Relaxed structures from a DFT study of a Si dangling bond (backed by three O) near the interface of SiO2 on the polar faces of 4H-SiC

They can include metastable forms and reference structures, such as a clean host or a free molecule. Learned potentials proposed many of the starting structures, and made any amorphous part.

A periodic cell (C91H7O63Si120, charge +1), relaxed in HSE06:
281
Lattice="11.0972 0 0 -0.4268 11.089 0 -0.8096 0.6209 25.9901" pbc="T T T"
C 4.066 4.632 0.517
C 3.171 7.621 0.641
C 7.965 1.044 0.744
C 4.94 1.63 0.655
C 0.973 5.297 0.734
C 6.159 6.861 0.716
C 8.275 9.031 0.713
C 10.854 0.112 0.779
C 1.891 2.378 0.771
C 10.017 3.05 0.801
C 7.035 3.888 0.792
C 9.186 6.065 0.816
C 0.184 8.287 0.815
C 5.308 9.814 0.789
C 2.321 10.557 0.769
Si 3.631 2.894 1.245
Si 2.755 5.848 1.184
Si 5.741 5.128 1.31
Si 4.878 8.084 1.345
Si 7.035 10.325 1.285
Si 1.463 0.659 1.394
Si 6.6 2.174 1.364
Si 0.611 3.575 1.398
Si 8.738 4.318 1.405
Si -0.224 6.582 1.448
Si 7.856 7.32 1.361
Si 1.896 8.816 1.356
Si 9.984 9.497 1.391
Si 4.037 11.04 1.372
Si 9.634 1.363 1.512
C 2.75 5.839 3.132
C 6.593 2.148 3.246
C 3.621 2.895 3.169
C 5.727 5.109 3.205
C 7.876 7.317 3.241
C 4.877 8.07 3.225
C 1.905 8.802 3.24
C 7.033 10.31 3.199
C 4.035 11.033 3.248
C 1.469 0.665 3.269
C 9.602 1.385 3.342
C 0.619 3.606 3.272
C 8.735 4.354 3.273
C -0.223 6.568 3.298
C 9.999 9.518 3.268
Si 5.309 3.384 3.849
Si 2.341 4.122 3.827
Si 4.447 6.339 3.829
Si 6.591 8.569 3.841
Si 6.17 0.426 3.868
Si 3.185 1.176 3.862
Si 0.21 1.892 3.928
Si 8.297 2.63 3.897
Si 10.444 4.841 3.899
Si 7.437 5.592 3.861
Si 1.496 7.069 3.857
Si 9.581 7.801 3.894
Si 3.605 9.304 3.871
Si 0.618 10.023 3.886
Si 8.725 10.747 3.906
C 5.309 3.377 5.747
C 2.341 4.122 5.736
C 7.438 5.593 5.75
C 4.45 6.34 5.731
C 6.586 8.562 5.738
C 6.166 0.413 5.758
C 3.181 1.17 5.762
C 0.198 1.894 5.799
C 8.293 2.629 5.775
C 10.44 4.846 5.775
C 1.49 7.07 5.75
C 9.581 7.804 5.774
C 3.604 9.301 5.763
C 0.618 10.026 5.779
C 8.72 10.751 5.784
Si 1.478 0.665 6.404
Si 9.575 1.392 6.387
Si 6.581 2.134 6.378
Si 3.609 2.889 6.387
Si 0.637 3.626 6.381
Si 8.724 4.358 6.374
Si 5.725 5.108 6.36
Si 2.759 5.841 6.383
Si -0.219 6.575 6.372
Si 7.86 7.325 6.363
Si 4.88 8.064 6.371
Si 1.904 8.795 6.39
Si 10.007 9.528 6.4
Si 7.011 10.274 6.396
Si 4.032 11.023 6.391
C 5.719 5.11 8.243
C -0.218 6.58 8.248
C 7.855 7.331 8.238
C 1.473 0.667 8.293
C 9.571 1.389 8.259
C 6.574 2.124 8.26
C 3.606 2.883 8.286
C 0.639 3.626 8.259
C 8.725 4.356 8.252
C 2.753 5.84 8.281
C 4.88 8.062 8.266
C 1.901 8.795 8.281
C 10.005 9.533 8.284
C 7.008 10.277 8.288
C 4.027 11.019 8.287
Si 10.034 3.104 8.846
Si 6.984 3.856 8.832
Si 9.156 6.114 8.822
Si 7.867 0.916 8.911
Si 4.875 1.649 8.935
Si 1.902 2.398 8.921
Si 4.027 4.606 8.914
Si 1.046 5.344 8.908
Si 6.157 6.829 8.885
Si 3.182 7.564 8.914
Si 0.192 8.299 8.899
Si 8.29 9.044 8.899
Si 5.301 9.782 8.918
Si 2.325 10.521 8.914
Si -0.671 11.264 8.905
C 10.043 3.093 10.709
C 6.973 3.846 10.684
C 9.152 6.119 10.672
C 7.868 0.92 10.822
C 1.895 2.406 10.828
C 4.028 4.606 10.821
C 1.042 5.34 10.819
C 6.156 6.828 10.784
C 3.183 7.565 10.821
C 0.185 8.293 10.791
C 8.286 9.042 10.795
C 5.299 9.783 10.824
C 2.316 10.522 10.805
C -0.679 11.271 10.798
C 4.869 1.647 10.865
Si 8.722 4.353 11.086
Si 1.459 0.673 11.405
Si 9.576 1.424 11.443
Si 6.595 2.162 11.438
Si 5.76 5.09 11.381
Si 2.753 5.84 11.446
Si -0.268 6.559 11.391
Si 7.872 7.297 11.382
Si 1.887 8.797 11.415
Si 10.003 9.539 11.39
Si 7.011 10.276 11.428
Si 3.587 2.897 11.488
Si 0.594 3.619 11.452
Si 4.891 8.059 11.456
Si 4.01 10.996 11.474
C 8.726 4.337 12.812
C 1.458 0.675 13.268
C 5.803 5.077 13.268
C -0.298 6.528 13.295
C 7.888 7.265 13.283
C 1.865 8.793 13.293
C 10.002 9.554 13.263
C 7.01 10.275 13.319
C 9.567 1.452 13.421
C 6.606 2.175 13.376
C 3.563 2.914 13.447
C 0.553 3.624 13.417
C 2.77 5.854 13.354
C 4.908 8.055 13.402
C 4.005 10.978 13.406
Si 10.182 4.79 13.836
Si 7.623 5.434 13.784
Si 9.584 7.81 13.84
Si 6.16 0.423 13.941
Si 8.342 2.876 13.859
Si 5.322 3.404 13.934
Si 4.537 6.299 13.901
Si 1.408 7.067 13.888
Si 0.603 10.041 13.88
Si 8.717 10.776 13.914
Si 3.142 1.145 13.957
Si 0.204 1.871 13.985
Si 2.239 4.191 14.037
Si 6.652 8.524 13.952
Si 3.542 9.211 14.028
C 8.709 4.4 15.124
H 1.251 7.131 15.336
O 4.763 6.171 15.542
O 9.528 7.944 15.476
O 0.653 10.209 15.53
O 6.088 0.426 15.567
O 2.921 1.038 15.593
O 5.429 3.602 15.578
O 6.984 8.569 15.59
O 8.724 10.528 15.555
O 0.379 1.647 15.662
O 2.026 4.466 15.671
O 3.316 8.936 15.653
Si 8.481 9.013 16.104
Si 1.499 0.542 16.21
H 8.703 4.45 16.21
Si 5.125 4.906 16.471
H 10.406 2.047 16.986
Si 6.191 0.706 17.122
Si 2.392 5.139 17.104
O 2.393 6.753 17.1
Si 3.05 8.239 17.102
O 7.436 1.738 17.356
O 3.889 4.63 17.458
O 6.336 5.202 17.519
O 4.868 1.459 17.691
O 8.76 8.99 17.68
O 4.506 8.148 17.794
O 1.175 11.502 17.821
O 10.052 2.207 17.88
O 6.019 10.391 17.878
O 2.075 9.111 18.06
O 1.506 4.572 18.339
Si 8.564 2.188 18.387
Si 5.536 9.037 18.638
O 8.202 3.865 18.718
O 9.011 6.563 18.795
Si 6.574 4.49 18.925
Si 8.381 8.082 18.942
Si 1.467 10.328 18.931
O 6.777 8.075 19.012
Si 4.547 2.155 19.111
O 3.029 2.621 19.29
O 5.546 3.408 19.375
Si 1.914 3.72 19.665
Si 8.72 5.266 19.679
O 0.062 10.03 19.666
O 8.31 1.42 19.763
O 4.829 9.502 19.998
O 7.153 5.398 20.138
O 2.508 10.68 20.146
O 5 1.11 20.23
O 0.577 2.984 20.224
O 9.001 8.682 20.283
O 9.849 4.817 20.661
Si 4.055 10.734 20.669
O 2.465 4.666 20.88
Si -0.983 9.705 20.853
Si 8.712 1.156 21.317
Si -0.441 3.555 21.347
O 9.311 11.004 21.38
O 9.542 2.483 21.747
O 1.055 6.677 21.765
O -0.224 8.983 22.074
O 7.348 0.947 22.167
Si 1.7 5.252 22.194
O 4.527 10.689 22.211
O 0.469 4.201 22.518
Si 0.208 7.61 22.785
Si 5.631 11.536 23.064
O 9.977 6.765 23.214
O 2.571 5.519 23.516
O 5.233 1.584 23.822
O 8.845 4.449 24.116
O 1.157 7.901 24.057
O 4.114 3.698 24.235
O 9.751 2.022 24.331
O 5.097 5.991 24.332
O 3.939 8.177 24.287
O 6.677 8.255 24.301
O 2.374 10.104 24.343
O 6.188 10.662 24.28
O 0.005 11.256 24.346
O 2.643 1.569 24.373
O 8.721 10.372 24.356
Si 9.592 5.867 24.502
Si 3.702 5.175 24.634
Si 4.088 2.202 24.763
Si 5.325 7.515 24.844
Si 2.447 8.556 24.788
Si 7.322 9.676 24.853
Si 1.505 11.317 24.921
Si 9.639 11.625 24.913
Si 8.799 3.115 25.074
O -0.094 5.671 25.311
O 7.446 2.142 25.356
O 8.547 6.75 25.37
H 0.998 3.006 25.667
H 6.257 4.498 25.688
H -0.646 8.864 25.711
H 4.468 10.444 25.687

A periodic cell (C91H7O63Si120, net moment 1 μB), relaxed in HSE06:
281
Lattice="11.0972 0 0 -0.4268 11.089 0 -0.8096 0.6209 25.9901" pbc="T T T"
C 4.058 4.634 0.513
C 3.166 7.624 0.637
C 7.963 1.047 0.743
C 4.934 1.633 0.658
C 0.968 5.3 0.733
C 6.154 6.863 0.713
C 8.271 9.032 0.712
C 10.85 0.113 0.779
C 1.886 2.381 0.773
C 10.013 3.051 0.803
C 7.031 3.89 0.789
C 9.183 6.068 0.815
C 0.181 8.29 0.816
C 5.304 9.817 0.791
C 2.317 10.561 0.772
Si 3.627 2.897 1.243
Si 2.75 5.851 1.181
Si 5.734 5.129 1.303
Si 4.874 8.086 1.341
Si 7.033 10.327 1.282
Si 1.458 0.661 1.393
Si 6.596 2.175 1.362
Si 0.606 3.579 1.397
Si 8.736 4.32 1.401
Si -0.227 6.584 1.446
Si 7.852 7.321 1.357
Si 1.894 8.819 1.354
Si 9.98 9.5 1.387
Si 4.034 11.043 1.372
Si 9.632 1.365 1.51
C 2.75 5.842 3.131
C 6.593 2.151 3.245
C 3.62 2.898 3.169
C 5.726 5.111 3.202
C 7.875 7.319 3.239
C 4.876 8.072 3.223
C 1.904 8.805 3.24
C 7.033 10.312 3.198
C 4.034 11.036 3.249
C 1.468 0.667 3.27
C 9.601 1.387 3.342
C 0.619 3.608 3.272
C 8.734 4.357 3.271
C -0.222 6.571 3.297
C 9.998 9.52 3.267
Si 5.308 3.386 3.848
Si 2.341 4.125 3.827
Si 4.447 6.341 3.828
Si 6.59 8.571 3.839
Si 6.17 0.428 3.867
Si 3.184 1.178 3.862
Si 0.21 1.895 3.928
Si 8.297 2.632 3.896
Si 10.444 4.843 3.898
Si 7.436 5.594 3.859
Si 1.497 7.071 3.856
Si 9.58 7.803 3.893
Si 3.606 9.306 3.87
Si 0.617 10.025 3.886
Si 8.725 10.749 3.905
C 5.312 3.38 5.746
C 2.343 4.125 5.736
C 7.441 5.595 5.748
C 4.452 6.343 5.73
C 1.493 7.072 5.75
C 6.589 8.565 5.737
C 6.169 0.416 5.757
C 3.184 1.172 5.763
C 0.2 1.896 5.799
C 8.296 2.631 5.774
C 10.442 4.848 5.774
C 9.584 7.806 5.773
C 3.606 9.303 5.762
C 0.621 10.028 5.778
C 8.723 10.753 5.783
Si 1.481 0.667 6.406
Si 9.578 1.394 6.388
Si 6.584 2.136 6.379
Si 3.612 2.892 6.388
Si 0.64 3.628 6.382
Si 8.727 4.36 6.374
Si 5.728 5.111 6.361
Si 2.762 5.843 6.384
Si -0.216 6.578 6.372
Si 7.863 7.327 6.363
Si 4.884 8.066 6.371
Si 1.907 8.797 6.391
Si 10.01 9.53 6.401
Si 7.014 10.277 6.398
Si 4.036 11.025 6.392
C 5.725 5.112 8.242
C -0.212 6.582 8.246
C 7.861 7.333 8.237
C 1.479 0.67 8.293
C 9.576 1.391 8.258
C 6.58 2.126 8.26
C 3.613 2.886 8.285
C 0.645 3.628 8.258
C 8.73 4.358 8.25
C 2.759 5.842 8.28
C 4.886 8.065 8.265
C 1.907 8.797 8.28
C 10.011 9.535 8.283
C 7.013 10.28 8.287
C 4.034 11.021 8.287
Si 10.04 3.106 8.848
Si 6.991 3.858 8.834
Si 9.162 6.116 8.823
Si 7.874 0.918 8.916
Si 4.882 1.652 8.94
Si 1.91 2.401 8.925
Si 4.033 4.608 8.917
Si 1.052 5.346 8.911
Si 6.163 6.832 8.887
Si 3.188 7.566 8.916
Si 0.198 8.301 8.901
Si 8.296 9.046 8.903
Si 5.308 9.784 8.921
Si 2.332 10.523 8.916
Si -0.665 11.266 8.908
C 10.052 3.093 10.707
C 6.982 3.848 10.683
C 9.162 6.121 10.67
C 7.877 0.923 10.823
C 1.907 2.41 10.828
C 4.037 4.609 10.821
C 1.051 5.342 10.817
C 6.165 6.83 10.782
C 3.192 7.567 10.819
C 0.193 8.295 10.789
C 8.294 9.045 10.795
C 5.308 9.784 10.824
C 2.327 10.524 10.802
C -0.669 11.274 10.797
C 4.879 1.65 10.866
Si 8.732 4.354 11.089
Si 1.471 0.675 11.406
Si 6.605 2.164 11.448
Si 5.771 5.092 11.385
Si -0.259 6.561 11.394
Si 7.881 7.299 11.385
Si 1.896 8.799 11.417
Si 10.013 9.542 11.393
Si 7.019 10.28 11.437
Si 9.586 1.425 11.452
Si 3.6 2.901 11.498
Si 0.603 3.621 11.456
Si 2.764 5.843 11.451
Si 4.9 8.06 11.462
Si 4.021 10.998 11.479
C 8.738 4.337 12.811
C 1.474 0.677 13.262
C 5.817 5.08 13.264
C -0.287 6.53 13.293
C 7.9 7.267 13.278
C 1.877 8.795 13.29
C 10.015 9.556 13.26
C 7.018 10.279 13.325
C 9.581 1.452 13.426
C 6.619 2.177 13.378
C 0.563 3.625 13.407
C 2.783 5.858 13.354
C 4.918 8.054 13.401
C 4.018 10.979 13.401
C 3.58 2.92 13.457
Si 10.192 4.791 13.84
Si 7.637 5.434 13.787
Si 9.595 7.812 13.841
Si 8.354 2.88 13.87
Si 4.555 6.297 13.916
Si 1.419 7.07 13.89
Si 0.616 10.045 13.88
Si 8.728 10.773 13.925
Si 6.168 0.429 13.963
Si 3.159 1.146 13.958
Si 0.223 1.872 13.989
Si 5.346 3.413 13.954
Si 2.246 4.196 14.038
Si 6.663 8.525 13.955
Si 3.554 9.214 14.031
C 8.718 4.405 15.128
H 1.258 7.14 15.337
O 4.794 6.162 15.544
O 9.538 7.941 15.471
O 0.668 10.213 15.524
O 6.063 0.444 15.579
O 2.949 1.027 15.588
O 0.425 1.656 15.649
O 5.503 3.626 15.584
O 6.991 8.559 15.585
O 3.326 8.939 15.649
O 8.734 10.509 15.555
O 1.997 4.483 15.655
Si 8.486 8.999 16.12
Si 1.525 0.542 16.214
H 8.7 4.446 16.213
Si 5.185 4.914 16.51
Si 6.213 0.749 17.143
H 10.391 1.768 17.085
Si 2.4 5.139 17.089
O 2.436 6.753 17.08
Si 3.071 8.247 17.108
O 7.445 1.772 17.326
O 3.881 4.582 17.404
O 6.284 5.267 17.635
O 4.88 1.464 17.739
O 8.745 8.943 17.687
O 4.525 8.184 17.797
O 1.218 11.492 17.814
O 10.012 1.555 17.947
O 6.054 10.405 17.861
O 2.076 9.098 18.059
O 1.507 4.595 18.322
Si 8.601 2.159 18.386
O 8.703 3.781 18.513
Si 5.566 9.069 18.64
O 8.937 6.48 18.71
Si 8.381 7.988 18.933
Si 1.473 10.32 18.933
O 6.771 8.074 19.044
Si 4.546 2.218 19.137
Si 5.864 5.045 19.237
O 2.988 2.613 19.271
O 5.485 3.482 19.408
Si 8.684 5.075 19.487
Si 1.885 3.719 19.646
O 0.066 10.019 19.655
O 8.173 1.46 19.781
O 4.855 9.558 19.99
O 7.207 5.23 20.136
O 0.529 3.017 20.182
O 2.506 10.662 20.154
O 4.953 1.166 20.281
O 9.043 8.596 20.259
O 9.776 4.853 20.648
Si 4.053 10.769 20.668
Si 10.088 9.688 20.814
O 2.438 4.663 20.871
Si 8.675 1.165 21.28
Si -0.514 3.601 21.288
O 9.246 10.976 21.311
O 9.547 2.459 21.732
O 1.057 6.699 21.764
O -0.242 9.01 22.069
O 7.351 0.939 22.206
Si 1.659 5.247 22.173
O 4.518 10.687 22.218
O 0.417 4.219 22.482
Si 0.197 7.634 22.765
Si 5.625 11.531 23.064
O 9.976 6.789 23.223
O 2.536 5.496 23.51
O 5.225 1.571 23.842
O 1.147 7.921 24.049
O 8.834 4.461 24.128
O 4.119 3.701 24.243
O 9.756 2.033 24.339
O 5.074 5.996 24.326
O 3.933 8.187 24.287
O 6.674 8.249 24.304
O 6.166 10.654 24.295
O 2.629 1.583 24.384
O 2.379 10.118 24.352
O 8.71 10.379 24.359
O -0.001 11.252 24.354
Si 9.593 5.877 24.492
Si 3.679 5.175 24.616
Si 4.082 2.204 24.763
Si 5.315 7.517 24.837
Si 2.438 8.564 24.779
Si 7.312 9.677 24.848
Si 1.499 11.324 24.921
Si 9.631 11.63 24.908
Si 8.797 3.122 25.07
O -0.097 5.668 25.312
O 7.447 2.145 25.358
O 8.555 6.763 25.373
H 0.994 3.01 25.669
H 6.251 4.498 25.686
H -0.648 8.866 25.712
H 4.465 10.449 25.689

A periodic cell (C91H7O63Si120, charge -1), relaxed in HSE06:
281
Lattice="11.0972 0 0 -0.4268 11.089 0 -0.8096 0.6209 25.9901" pbc="T T T"
C 4.053 4.633 0.515
C 3.163 7.624 0.638
C 7.96 1.048 0.743
C 4.932 1.633 0.658
C 0.963 5.3 0.731
C 6.15 6.863 0.711
C 8.268 9.032 0.71
C 10.847 0.114 0.778
C 1.883 2.381 0.773
C 10.01 3.051 0.804
C 7.028 3.89 0.789
C 9.18 6.068 0.813
C 0.178 8.29 0.816
C 5.301 9.817 0.791
C 2.314 10.561 0.772
Si 3.625 2.897 1.242
Si 2.747 5.851 1.178
Si 5.73 5.129 1.299
Si 4.871 8.085 1.338
Si 7.03 10.327 1.279
Si 1.455 0.662 1.391
Si 6.592 2.175 1.36
Si 0.602 3.579 1.395
Si 8.733 4.32 1.398
Si -0.231 6.584 1.444
Si 7.848 7.322 1.354
Si 1.891 8.819 1.353
Si 9.976 9.5 1.384
Si 4.031 11.044 1.37
Si 9.63 1.365 1.508
C 2.747 5.842 3.131
C 6.591 2.151 3.245
C 3.618 2.897 3.169
C 5.724 5.111 3.2
C 7.872 7.319 3.237
C 4.874 8.072 3.222
C 1.902 8.805 3.239
C 7.031 10.313 3.197
C 4.032 11.036 3.248
C 1.466 0.667 3.269
C 9.599 1.387 3.342
C 0.617 3.608 3.272
C 8.732 4.357 3.27
C -0.224 6.571 3.296
C 9.996 9.521 3.265
Si 5.306 3.387 3.848
Si 2.339 4.125 3.826
Si 4.445 6.341 3.827
Si 6.588 8.571 3.838
Si 6.168 0.428 3.867
Si 3.183 1.178 3.862
Si 0.208 1.895 3.927
Si 8.295 2.633 3.895
Si 10.442 4.843 3.897
Si 7.434 5.595 3.857
Si 1.495 7.071 3.856
Si 9.578 7.803 3.892
Si 3.604 9.306 3.87
Si 0.615 10.025 3.885
Si 8.722 10.749 3.904
C 5.311 3.38 5.746
C 2.342 4.124 5.735
C 7.44 5.595 5.747
C 4.451 6.343 5.729
C 1.492 7.072 5.748
C 6.588 8.565 5.736
C 6.168 0.416 5.756
C 3.183 1.172 5.762
C 0.199 1.896 5.798
C 8.295 2.631 5.773
C 10.441 4.848 5.772
C 9.583 7.806 5.771
C 3.606 9.303 5.761
C 0.619 10.028 5.777
C 8.722 10.753 5.781
Si 1.48 0.668 6.407
Si 9.577 1.394 6.388
Si 6.583 2.136 6.38
Si 3.612 2.892 6.39
Si 0.639 3.628 6.384
Si 8.726 4.36 6.375
Si 5.727 5.111 6.362
Si 2.761 5.843 6.385
Si -0.217 6.578 6.372
Si 7.862 7.327 6.364
Si 4.883 8.066 6.372
Si 1.906 8.797 6.392
Si 10.009 9.53 6.401
Si 7.013 10.276 6.399
Si 4.035 11.026 6.394
C 8.73 4.357 8.248
C 5.725 5.112 8.242
C -0.212 6.582 8.244
C 7.861 7.333 8.235
C 1.479 0.671 8.292
C 9.576 1.391 8.256
C 6.58 2.126 8.259
C 3.614 2.886 8.284
C 0.645 3.628 8.257
C 2.759 5.842 8.278
C 4.886 8.064 8.263
C 1.907 8.797 8.278
C 10.011 9.535 8.281
C 7.013 10.28 8.286
C 4.034 11.022 8.286
Si 6.991 3.858 8.837
Si 9.162 6.115 8.825
Si 7.873 0.918 8.919
Si 4.882 1.653 8.945
Si 1.911 2.402 8.928
Si 10.04 3.105 8.85
Si 4.033 4.608 8.921
Si 1.053 5.346 8.914
Si 6.163 6.832 8.89
Si 3.189 7.566 8.919
Si 0.198 8.301 8.902
Si 8.296 9.046 8.905
Si 5.308 9.784 8.925
Si 2.332 10.523 8.917
Si -0.665 11.267 8.91
C 10.053 3.092 10.705
C 6.983 3.847 10.681
C 9.163 6.12 10.668
C 7.878 0.922 10.822
C 1.91 2.411 10.828
C 4.038 4.609 10.821
C 1.053 5.342 10.816
C 6.166 6.831 10.78
C 3.193 7.567 10.818
C 0.194 8.294 10.786
C 8.295 9.045 10.793
C 5.309 9.783 10.823
C 2.328 10.524 10.799
C -0.668 11.275 10.795
C 4.879 1.651 10.867
Si 8.732 4.353 11.092
Si 1.473 0.676 11.408
Si 5.772 5.093 11.39
Si -0.256 6.559 11.398
Si 7.882 7.297 11.388
Si 1.897 8.799 11.418
Si 10.014 9.542 11.394
Si 7.02 10.279 11.442
Si 9.587 1.425 11.458
Si 6.606 2.164 11.456
Si 3.603 2.904 11.512
Si 0.603 3.621 11.459
Si 2.766 5.843 11.459
Si 4.901 8.059 11.469
Si 4.021 10.998 11.483
C 8.741 4.335 12.812
C 1.477 0.678 13.258
C 5.821 5.08 13.257
C -0.283 6.529 13.292
C 7.902 7.265 13.275
C 1.877 8.796 13.285
C 10.018 9.556 13.256
C 7.02 10.278 13.324
C 9.584 1.449 13.427
C 6.622 2.175 13.378
C 0.562 3.623 13.398
C 2.786 5.859 13.355
C 4.92 8.052 13.401
C 4.018 10.978 13.396
C 3.585 2.926 13.469
Si 10.194 4.789 13.844
Si 7.638 5.431 13.793
Si 9.597 7.811 13.841
Si 8.356 2.881 13.876
Si 4.562 6.29 13.936
Si 1.424 7.071 13.896
Si 0.619 10.046 13.879
Si 8.729 10.77 13.93
Si 6.167 0.428 13.969
Si 3.163 1.148 13.962
Si 0.226 1.873 13.99
Si 5.36 3.421 13.979
Si 6.665 8.522 13.959
Si 3.555 9.211 14.035
Si 2.238 4.202 14.051
C 8.723 4.406 15.129
H 1.263 7.156 15.341
O 4.806 6.148 15.543
O 9.543 7.94 15.465
O 0.664 10.216 15.519
O 6.045 0.428 15.576
O 2.95 1.02 15.585
O 0.432 1.659 15.643
O 5.578 3.643 15.583
O 1.926 4.511 15.644
O 6.999 8.556 15.581
O 3.312 8.933 15.64
O 8.74 10.5 15.554
Si 8.491 8.992 16.13
Si 1.526 0.543 16.217
H 8.699 4.448 16.214
Si 5.244 4.92 16.561
Si 6.212 0.735 17.148
H 10.396 1.792 17.129
Si 2.422 5.124 17.084
O 2.47 6.742 17.072
Si 3.09 8.239 17.114
O 7.449 1.754 17.289
O 3.87 4.485 17.295
O 6.275 5.331 17.678
O 8.765 8.923 17.689
O 4.876 1.406 17.764
O 4.549 8.223 17.769
O 6.1 10.394 17.848
O 1.217 11.489 17.812
O 9.989 1.523 17.959
O 2.082 9.095 18.053
O 1.537 4.598 18.33
Si 8.575 2.159 18.374
O 8.708 3.767 18.477
Si 5.588 9.074 18.643
O 8.925 6.454 18.688
Si 8.389 7.955 18.933
Si 1.488 10.319 18.932
Si 4.611 2.261 19.14
O 6.795 8.108 19.069
O 3.032 2.623 19.286
O 5.587 3.476 19.32
Si 5.662 5.198 19.412
Si 8.606 5.051 19.472
Si 1.923 3.719 19.651
O 0.081 10.019 19.656
O 8.148 1.445 19.767
O 4.863 9.588 19.975
O 0.559 3.007 20.177
O 7.192 5.214 20.173
O 2.513 10.67 20.152
O 4.964 1.193 20.309
O 9.084 8.558 20.251
O 9.769 4.83 20.595
Si 4.064 10.794 20.654
Si 10.092 9.68 20.799
O 2.428 4.651 20.902
Si -0.518 3.601 21.243
Si 8.672 1.16 21.255
O 9.231 10.958 21.291
O 9.562 2.439 21.71
O 1.057 6.706 21.776
O -0.239 9.027 22.077
O 7.363 0.936 22.214
Si 1.636 5.241 22.174
O 4.517 10.684 22.216
O 0.378 4.23 22.471
Si 0.192 7.644 22.76
Si 5.625 11.531 23.048
O 9.969 6.804 23.229
O 2.498 5.482 23.535
O 5.227 1.565 23.848
O 8.82 4.468 24.137
O 1.133 7.93 24.059
O 9.754 2.037 24.341
O 4.122 3.702 24.251
O 5.06 5.996 24.332
O 3.927 8.192 24.29
O 6.67 8.248 24.308
O 6.162 10.656 24.294
O 2.625 1.587 24.389
O 2.379 10.122 24.357
O 8.709 10.379 24.363
O -0.004 11.255 24.357
Si 9.589 5.881 24.485
Si 3.664 5.173 24.609
Si 4.084 2.203 24.757
Si 5.308 7.517 24.831
Si 2.43 8.566 24.775
Si 7.306 9.68 24.842
Si 1.496 11.328 24.919
Si 9.626 11.633 24.903
Si 8.792 3.126 25.066
O -0.106 5.663 25.314
O 7.444 2.146 25.361
O 8.556 6.77 25.375
H 0.992 3.011 25.669
H 6.246 4.498 25.685
H -0.649 8.864 25.712
H 4.464 10.45 25.688
